Relaxed structures: amorphous Si88N12 at 2.376 g/cm³

A learned potential made each cell by melting and quenching, and DFT then relaxed it at 0 K.

A cell of the glass, at a fixed density (12 N and 88 Si atoms), relaxed in r2SCAN+rVV10:
100
Lattice="12.2644 0 0 0 12.2644 0 0 0 12.2644" pbc="T T T"
Si 3.254 1.165 0.035
Si 0.835 8.064 0.068
Si 4.495 6.804 0.346
Si 7.163 0.141 0.38
Si 8.231 6.101 0.605
Si 6.614 7.964 0.691
Si 11.869 2.888 0.757
Si 0.253 6.017 0.859
Si 3.734 11.292 1.079
Si 9.362 0.272 1.245
Si 5.765 4.476 1.349
Si 0.128 9.98 1.312
N 7.48 4.74 1.426
Si 10.046 10.261 1.405
Si 1.801 2.505 1.543
N 5.575 2.755 1.501
Si 10.341 6.286 1.782
Si 5.86 11.474 2.151
Si 1.708 4.817 2.321
Si 3.634 6.252 2.429
Si 10.498 4.042 2.46
N 5.092 5.335 2.708
Si 6.779 9.343 2.763
Si 8.192 4.078 2.892
Si 6.067 2.111 3.085
N 7.761 2.409 3.193
Si 9.154 1.351 3.321
Si 2.745 11.251 3.277
Si 9.035 9.63 3.392
N 5.695 0.461 3.457
Si 2.181 1.3 3.498
Si 0.734 10.057 3.571
Si 9.842 7.387 3.813
N 5.248 3.128 4.22
N 7.405 4.973 4.236
Si 5.653 4.818 4.276
Si 3.19 7.538 4.314
Si 10.921 2.726 4.415
Si 0.596 4.62 4.448
N 3.981 10.928 4.501
Si 9.294 11.7 4.686
Si 3.7 2.564 4.782
Si 1.003 8.042 4.777
Si 7.949 6.489 4.906
Si 0.376 1.202 5.008
Si 6.406 8.401 4.99
Si 11.578 11.333 4.97
Si 5.008 12.229 5.038
Si 11.593 6.484 5.147
Si 4.18 9.388 5.313
Si 4.216 6.034 5.821
N 4.21 1.292 5.868
Si 2.564 4.36 5.875
Si 8.345 0.302 6.744
Si 10.667 3.314 6.737
Si 11.312 9.975 6.916
Si 6.314 11.495 6.883
Si 1.015 8.742 7.016
Si 0.427 2.176 7.138
Si 8.892 6.483 7.096
Si 7.185 9.328 7.058
Si 4.256 1.86 7.521
Si 10.997 5.525 7.496
Si 3.188 9.443 7.528
Si 9.371 8.709 7.735
Si 2.344 3.245 7.918
Si 4.142 7.224 7.9
Si 8.653 2.266 7.987
N 5.475 3.058 8.009
Si 5.341 4.777 8.393
Si 0.473 6.971 8.428
Si 5.256 0.126 8.745
Si 11.16 11.442 8.655
Si 7.348 5.934 8.762
Si 6.193 7.995 8.805
Si 9.014 12.234 9.007
Si 0.177 1.035 9.081
Si 6.346 2.186 9.248
Si 2.527 6.436 9.38
Si 3.451 11.055 9.383
Si 10.629 4.42 9.843
Si 10.44 1.973 9.915
Si 2.402 4.21 10.146
Si 9.602 7.927 10.105
Si 11.908 8.03 10.325
Si 1.954 0.298 10.477
Si 8.803 5.753 10.574
Si 11.426 10.27 10.561
Si 4.801 4.292 10.683
Si 7.636 11.129 10.733
N 5.832 2.841 10.812
Si 6.201 9.233 10.897
Si 0.217 4.441 11.335
Si 2.912 7.851 11.264
Si 4.001 9.91 11.335
Si 9.333 9.755 11.513
Si 10.932 1.042 12.033
Si 0.367 11.656 11.95
N 5.027 5.144 12.192
Si 5.568 1.857 12.255

A cell of the glass, at a fixed density (12 N and 88 Si atoms), relaxed in r2SCAN+rVV10:
100
Lattice="12.2644 0 0 0 12.2644 0 0 0 12.2644" pbc="T T T"
Si 8.822 9.25 0.316
Si 12.143 11.909 0.258
Si 12.25 3.02 0.648
N 0.3 4.747 0.626
Si 4.195 5.221 1.007
Si 9.787 0.146 1.067
Si 5.32 0.467 1.212
Si 3.024 1.269 1.443
Si 6.566 2.457 1.511
Si 1.735 7.511 1.511
N 0.612 10.92 1.526
Si 8.906 2.292 1.551
Si 5.068 7.598 1.647
Si 0.169 9.202 1.607
Si 0.418 5.72 2.127
Si 7.715 6.108 2.302
Si 3.35 3.522 2.506
Si 8.166 9.843 2.497
Si 1.726 11.779 2.599
N 11.228 6.499 2.882
Si 6.493 11.588 2.924
Si 12.206 2.648 2.984
Si 3.318 8.034 3.076
Si 9.779 5.578 3.243
Si 6.799 8.108 3.204
Si 9.213 12.091 3.333
Si 10.021 3.298 3.383
Si 5.458 3.141 3.494
Si 11.501 8.135 3.563
Si 3.079 10.251 3.735
N 7.642 0.386 3.812
Si 1.469 4.294 3.752
Si 0.582 0.787 4.24
Si 6.362 5.242 4.154
Si 5.309 10.257 4.36
Si 9.599 9.271 4.529
N 5.421 1.849 4.663
Si 4.266 6.682 4.846
Si 10.622 0.468 5.116
Si 6.942 1.162 5.175
Si 8.571 5.699 5.246
Si 7.862 7.869 5.288
Si 2.041 5.903 5.439
Si 0.766 7.976 5.443
Si 9.607 2.601 5.634
Si 1.876 2.193 5.671
Si 1.906 10.008 5.755
Si 4.199 1.652 5.946
N 7.844 2.452 5.911
Si 4.903 11.681 6.115
Si 10.242 10.75 6.326
N 6.525 0.105 6.483
Si 4.625 7.982 6.817
N 10.458 3.504 6.92
Si 0.222 11.128 7.027
Si 6.73 3.127 7.127
N 4.979 2.662 7.192
Si 9.609 5.038 7.31
Si 6.826 7.597 7.342
Si 3.741 10.049 7.274
Si 0.785 1.115 7.535
Si 1.582 5.934 7.811
Si 0.197 7.863 7.755
Si 6.416 5.34 7.948
Si 6.927 0.035 8.15
Si 11.467 2.727 8.199
Si 8.727 10.683 8.211
Si 3.734 6.601 8.441
N 4.721 5.147 8.454
Si 10.398 7.057 8.507
Si 4.31 3.454 8.647
Si 8.354 8.385 8.932
Si 0.771 9.93 8.953
N 2.648 3.074 9.107
Si 7.713 2.231 9.175
Si 1.124 4.08 9.194
Si 8.25 4.582 9.178
N 3.438 0.194 9.42
Si 2.991 10.714 9.354
Si 2.17 1.395 9.498
Si 9.961 1.756 9.849
Si 5.142 0.337 9.851
Si 9.79 11.682 9.981
Si 5.695 2.587 10.327
Si 3.7 7.815 10.471
Si 11.615 10.477 10.721
Si 11.081 6.637 10.754
Si 9.436 5.022 11.203
Si 7.456 7.931 11.197
Si 0.732 5.346 11.262
Si 3.086 9.8 11.448
Si 5.896 11.299 11.691
Si 8.322 11.382 11.776
Si 1.415 1.429 11.9
Si 10.12 2.907 11.911
Si 5.398 8.851 11.882
Si 2.685 6.413 11.961
Si 11.004 8.658 12.056
Si 5.904 4.034 12.177
Si 7.508 5.761 12.23

A cell of the glass, at a fixed density (12 N and 88 Si atoms), relaxed in r2SCAN+rVV10:
100
Lattice="12.2644 0 0 0 12.2644 0 0 0 12.2644" pbc="T T T"
Si 3.385 11.604 0.012
N 11.427 11.901 0.023
Si 10.665 2.45 0.195
Si 0.707 4.562 0.19
Si 8.384 1.702 0.505
Si 4.259 5.947 0.458
N 1.724 11.259 0.474
Si 6.989 12.009 0.45
Si 0.674 0.392 0.619
Si 4.299 2.692 0.936
Si 1.222 9.596 0.871
N 9.229 10.061 0.886
N 8.052 7.524 1.031
Si 10.735 10.761 1.142
Si 4.617 8.124 1.268
Si 4.971 0.543 1.368
Si 5.781 4.444 1.44
Si 9.503 6.612 1.445
N 11.873 9.524 1.517
Si 2.553 4.798 1.631
N 2.879 3.032 1.945
Si 11.5 3.785 1.921
Si 6.853 8.319 2.079
Si 7.721 10.492 2.108
N 0.76 0.877 2.354
Si 11.205 8.118 2.354
Si 2.731 8.765 2.612
N 10.641 11.636 2.597
Si 8.241 2.251 2.826
Si 9.523 4.631 2.919
Si 1.711 2.25 2.989
N 0.485 3.501 3.152
Si 0.908 7.273 3.417
Si 11.868 0.181 3.49
Si 6.084 0.991 3.452
Si 5.472 5.181 3.681
Si 9.378 11.088 3.699
Si 3.057 5.567 3.888
Si 6.088 10.935 3.905
Si 0.893 4.863 4.173
Si 6.404 7.32 4.199
Si 9.831 1.232 4.287
Si 10.131 8.883 4.374
Si 3.888 10.088 4.476
Si 10.388 4.676 5.18
Si 0.053 8.596 5.205
Si 2.706 1.56 5.346
Si 8.414 7.644 5.345
Si 0.35 10.959 5.275
Si 5.062 1.734 5.407
N 12.107 4.734 5.527
Si 5.629 3.96 5.651
Si 4.818 8.258 5.791
Si 2.527 11.458 5.928
Si 3.108 6.693 6.011
Si 7.107 10.945 6.029
Si 9.482 2.713 6.141
Si 9 0.142 6.347
Si 7.655 4.048 6.742
Si 9.095 5.929 6.706
Si 11.076 11.493 7.005
Si 0.329 4.172 7.131
Si 3.999 4.79 7.143
Si 1.255 7.758 7.079
Si 5.847 0.281 7.2
Si 7.916 9.007 7.152
Si 2.34 3.008 7.314
N 2.841 10.925 7.618
Si 10.936 2.763 8.025
Si 5.884 8.056 8.038
Si 9.934 9.824 8.25
Si 7.845 0.853 8.36
Si 0.212 6.096 8.443
Si 1.867 9.648 8.373
Si 4.226 11.557 8.561
Si 11.879 0.734 8.719
Si 10.162 6.293 8.82
Si 7.652 3.112 8.862
Si 5.176 5.793 8.94
Si 1.667 1.754 9.358
Si 9.674 4.079 9.468
Si 12.015 9.789 9.511
Si 5.379 9.769 9.634
Si 8.901 11.407 9.69
Si 6.016 3.913 10.244
Si 2.788 8.463 10.217
Si 3.536 0.72 10.302
Si 3.495 6.197 10.494
Si 1.155 6.028 10.606
Si 11.082 11.747 10.567
Si 3.928 3.004 10.864
Si 10.263 7.396 11.009
Si 7.247 10.372 10.959
Si 0.408 8.23 11.209
Si 0.64 2.367 11.496
Si 9.611 4.417 11.748
Si 4.177 9.5 11.693
N 10.047 6.056 12.121
Si 8.626 8.798 12.146
Si 7.4 3.822 12.167

A cell of the glass, at a fixed density (12 N and 88 Si atoms), relaxed in r2SCAN+rVV10:
100
Lattice="12.2644 0 0 0 12.2644 0 0 0 12.2644" pbc="T T T"
Si 5.743 11.497 0.283
Si 9.198 0.867 0.449
Si 0.779 6.607 0.394
Si 5.692 9.05 0.387
N 4.085 8.43 0.476
Si 2.874 3.812 0.588
Si 1.374 10.078 0.569
Si 8.151 2.901 0.736
Si 11.922 1.548 1.152
N 6.636 8.135 1.537
Si 9.325 5.919 1.565
Si 6.923 6.406 1.565
Si 3.037 8.859 1.822
Si 0.464 11.794 1.862
Si 9.659 9.037 1.961
Si 6.369 2.504 2.224
Si 11.078 7.214 2.249
Si 5.554 0.315 2.337
Si 2.013 6.862 2.438
Si 9.379 3.798 2.619
Si 3.185 4.789 2.614
Si 9.279 0.526 2.842
Si 10.705 10.928 2.824
Si 7.531 8.79 2.92
Si 10.917 2.171 3.192
N 6.474 5.845 3.173
Si 5.435 4.424 3.299
Si 1.541 0.743 3.578
Si 6.36 10.682 3.6
Si 4.066 9.993 3.712
Si 3.721 0.035 3.782
Si 1.812 3.18 3.842
Si 7.743 2.015 4.086
N 8.582 3.567 4.253
Si 7.329 6.823 4.376
Si 10.519 6.673 4.453
Si 1.348 6.977 4.65
N 8.87 6.253 4.866
Si 0.45 4.819 4.953
N 11.008 5.055 4.959
Si 11.126 10.374 5.045
Si 9.363 4.63 5.405
Si 0.213 12.262 5.387
Si 5.362 3.778 5.507
Si 11.844 8.225 5.622
Si 7.057 11.18 5.744
Si 11.067 1.769 5.797
Si 3.177 3.052 5.788
N 6.467 6.937 5.9
Si 4.078 0.828 6.005
Si 6.467 1.333 6.033
Si 3.582 9.422 5.973
Si 3.072 7.172 6.302
Si 5.095 5.904 6.384
Si 9.257 10.64 6.494
Si 1.575 4.41 6.929
Si 6.946 8.162 7.021
Si 5.582 9.923 7.038
Si 2.958 11.298 7.2
Si 9.77 0.485 7.465
Si 0.179 2.75 7.571
Si 0.895 12.195 7.575
Si 9.351 4.613 7.855
Si 7.696 1.611 8.026
Si 12.031 7.723 7.951
N 1.338 1.524 8.129
Si 1.719 6.465 8.089
Si 8.944 8.819 8.11
Si 5.29 5.037 8.591
Si 10.033 6.752 8.728
Si 7.412 3.84 8.89
Si 11.377 11.695 9.052
Si 10.953 3.399 9.246
Si 5.647 10.543 9.259
Si 3.475 11.259 9.457
Si 2.187 1.841 9.604
Si 0.015 9.434 9.626
Si 6.731 0.322 9.666
Si 3.449 3.884 9.694
N 3.387 0.655 10.053
Si 1.842 5.523 10.221
Si 5.291 6.735 10.249
Si 8.597 9.591 10.39
Si 11.489 1.356 10.476
Si 6.459 8.734 10.492
Si 2.151 9.744 10.573
N 0.889 1.919 10.773
Si 4.883 0.94 10.941
Si 8.046 4.4 11.13
Si 11.947 4.906 11.15
Si 9.8 6.065 11.19
Si 3.389 7.766 11.28
Si 7.915 11.661 11.441
Si 4.717 3.273 11.644
N 2.278 6.483 11.624
Si 6.052 5.27 11.932
Si 12.017 8.618 11.868
Si 9.711 8.37 11.982
N 10.794 1.217 12.077
Si 0.827 3.058 12.121

A cell of the glass, at a fixed density (12 N and 88 Si atoms), relaxed in r2SCAN+rVV10:
100
Lattice="12.2644 0 0 0 12.2644 0 0 0 12.2644" pbc="T T T"
Si 10.961 5.334 0.019
Si 1.269 7.638 0.002
Si 7.996 7.893 0.124
N 9.269 11.136 0.056
Si 9.345 2.318 0.191
Si 0.998 5.325 0.184
Si 7.05 3.259 0.519
Si 11.582 8.892 0.516
Si 4.771 9.791 0.576
Si 7.66 11.443 0.687
Si 0.077 0.391 0.847
Si 3.273 2.719 1.046
Si 9.447 6.578 1.37
Si 7.683 1.3 1.545
Si 0.565 10.53 1.461
Si 10.723 3.632 1.606
Si 6.648 8.81 1.777
Si 1.502 3.956 2.014
N 7.38 10.396 2.053
N 12.24 3.082 2.307
Si 2.361 7.736 2.369
Si 4.229 11.127 2.43
Si 10.722 8.197 2.631
Si 4.204 1.305 2.701
Si 6.756 4.213 2.781
Si 0.166 1.426 2.936
Si 9.061 4.811 2.883
Si 2.267 10.021 2.921
N 6.55 7.805 3.106
Si 8.866 0.932 3.5
Si 5.963 6.314 3.577
Si 8.002 11.004 3.55
Si 0.43 7.401 3.699
Si 2.248 1.175 4.032
Si 3.667 6.508 3.997
Si 2.026 4.867 4.065
Si 5.656 2.487 4.202
N 0.519 5.739 4.252
Si 9.744 9.697 4.327
Si 10.861 1.153 4.644
Si 5.125 10.732 4.602
N 6.683 11.499 4.594
Si 9.737 5.963 4.824
Si 7.157 0.872 5.048
N 0.51 8.508 5.095
Si 2.037 9.364 5.221
Si 2.045 3.004 5.514
Si 11.789 5.289 5.599
Si 3.317 12.004 5.62
Si 6.522 5.483 5.84
Si 9.28 8.03 5.853
Si 10.822 11.31 5.858
Si 4.221 2.586 6.118
Si 3.512 7.687 6.081
Si 10.941 3.003 6.151
Si 5.364 8.993 6.201
N 2.087 10.857 6.173
Si 8.727 4.892 6.564
N 4.158 0.886 6.729
Si 0.023 7.978 6.655
Si 7.126 7.552 6.822
N 9.351 3.265 6.87
N 0.244 6.258 6.893
N 10.623 8.291 6.967
Si 0.607 11.152 7.095
Si 7.556 0.619 7.348
Si 4.883 4.501 7.302
Si 0.59 2.574 7.374
Si 5.307 0.204 7.927
Si 9.496 11.581 7.904
Si 8.29 2.639 8.149
Si 3.461 6.294 8.156
Si 4.971 10.162 8.199
Si 1.101 6.106 8.421
Si 0.988 9.274 8.434
Si 0.825 0.627 8.597
Si 9.399 5.867 8.632
Si 10.305 7.935 8.665
Si 6.55 4.071 8.857
Si 7.223 6.329 8.948
Si 0.445 4.075 9.125
Si 8.963 9.719 9.307
Si 10.867 0.481 9.53
Si 2.969 10.023 9.522
Si 6.626 9.609 9.752
Si 0.095 7.741 9.903
Si 2.61 0.128 10.123
Si 9.648 2.44 10.079
Si 10.621 4.53 10.075
Si 4.929 0.783 10.17
Si 4.189 6.658 10.597
Si 6.415 7.473 10.709
Si 5.703 2.99 10.783
Si 1.692 3.602 10.951
Si 3.879 4.28 11.42
Si 3.196 8.655 11.446
Si 5.954 11.185 11.356
Si 9.569 9.552 11.6
Si 10.335 0.158 11.861
Si 1.834 1.438 11.938

A cell of the glass, at a fixed density (12 N and 88 Si atoms), relaxed in r2SCAN+rVV10:
100
Lattice="12.2644 0 0 0 12.2644 0 0 0 12.2644" pbc="T T T"
Si 11.056 8.448 0.028
Si 1.01 5.679 0.23
Si 4.231 10.801 0.155
Si 10.916 2.829 0.302
Si 4.818 0.858 0.381
Si 2.486 3.78 0.421
Si 6.705 6.548 0.5
Si 10.936 6.131 0.564
N 9.473 1.804 0.674
Si 0.815 0.065 0.898
Si 2.626 1.501 1.131
Si 1.815 7.653 1.41
Si 8.224 10.54 1.492
N 3.555 7.688 1.611
Si 7.048 8.525 1.655
Si 10.314 9.567 1.953
Si 6.356 1.434 2.123
Si 8.618 2.296 2.1
Si 4.601 6.339 2.135
Si 4.106 9.309 2.059
Si 12.214 3.498 2.204
Si 3.6 4.285 2.346
N 8.897 3.992 2.48
Si 10.425 4.923 2.53
Si 12.055 10.973 2.586
N 5.645 8.883 2.67
Si 1.363 9.31 3.232
N 3.024 9.976 3.292
Si 7.24 11.867 3.339
Si 2.964 1.263 3.446
Si 7.961 7.147 3.352
Si 4.911 2.622 3.519
Si 7.706 4.781 3.559
N 4.83 6.455 3.905
Si 9.838 8.304 4.011
Si 9.06 1.002 4.066
Si 0.996 2.419 4.11
Si 2.09 4.539 4.132
Si 5.883 7.832 4.074
Si 3.346 11.351 4.41
Si 10.614 6.095 4.535
Si 10.888 11.824 4.457
Si 0.626 6.145 4.936
Si 5.664 11.166 5.035
Si 4.033 5.498 5.14
Si 1.055 8.416 5.423
Si 0.055 0.859 5.725
Si 8.9 4.799 5.691
Si 9.895 9.977 5.71
Si 5.255 2.779 5.884
Si 5.328 9 5.904
Si 9.095 2.326 6.146
N 5.069 4.487 6.148
Si 2.02 12.079 6.484
Si 3.106 8.774 6.587
Si 3.373 1.727 6.949
Si 1.103 5.365 7.042
Si 11.558 8.946 6.972
Si 3.173 6.559 7.073
Si 6.508 11.832 7.126
Si 7.053 1.875 7.222
Si 8.139 10.165 7.419
Si 10.808 1.241 7.514
Si 8.286 6.296 7.521
Si 6.812 8.219 7.536
Si 1.801 3.286 7.709
Si 4.929 5.16 7.769
N 1.517 11.536 8.135
Si 10.397 7.212 8.342
Si 0.28 10.339 8.604
Si 3.575 9.377 8.787
Si 12.174 2.553 8.883
Si 11.901 5.516 8.889
Si 4.957 11.316 8.865
Si 3.929 1.092 9.132
Si 6.915 5.087 9.064
Si 3.081 4.573 9.174
Si 10.67 11.694 9.304
Si 7.241 2.769 9.455
N 11.246 3.967 9.482
Si 1.864 0.205 9.638
Si 5.501 8.243 9.575
Si 1.562 8.592 9.738
Si 8.918 10.21 9.663
N 0.646 1.422 10.055
Si 1.505 6.229 10.091
N 8.747 2.505 10.332
Si 9.66 8.097 10.408
Si 5.265 2.173 10.692
Si 9.903 3.849 10.663
Si 5.64 6.156 10.745
N 10.521 0.333 10.807
Si 5.826 10.313 10.787
Si 4.197 4.216 11.147
Si 9.045 1.098 11.381
Si 11.934 1.101 11.451
Si 8.949 5.983 11.511
Si 7.825 11.305 11.484
Si 2.022 11.08 11.645
Si 1.038 9.007 11.93
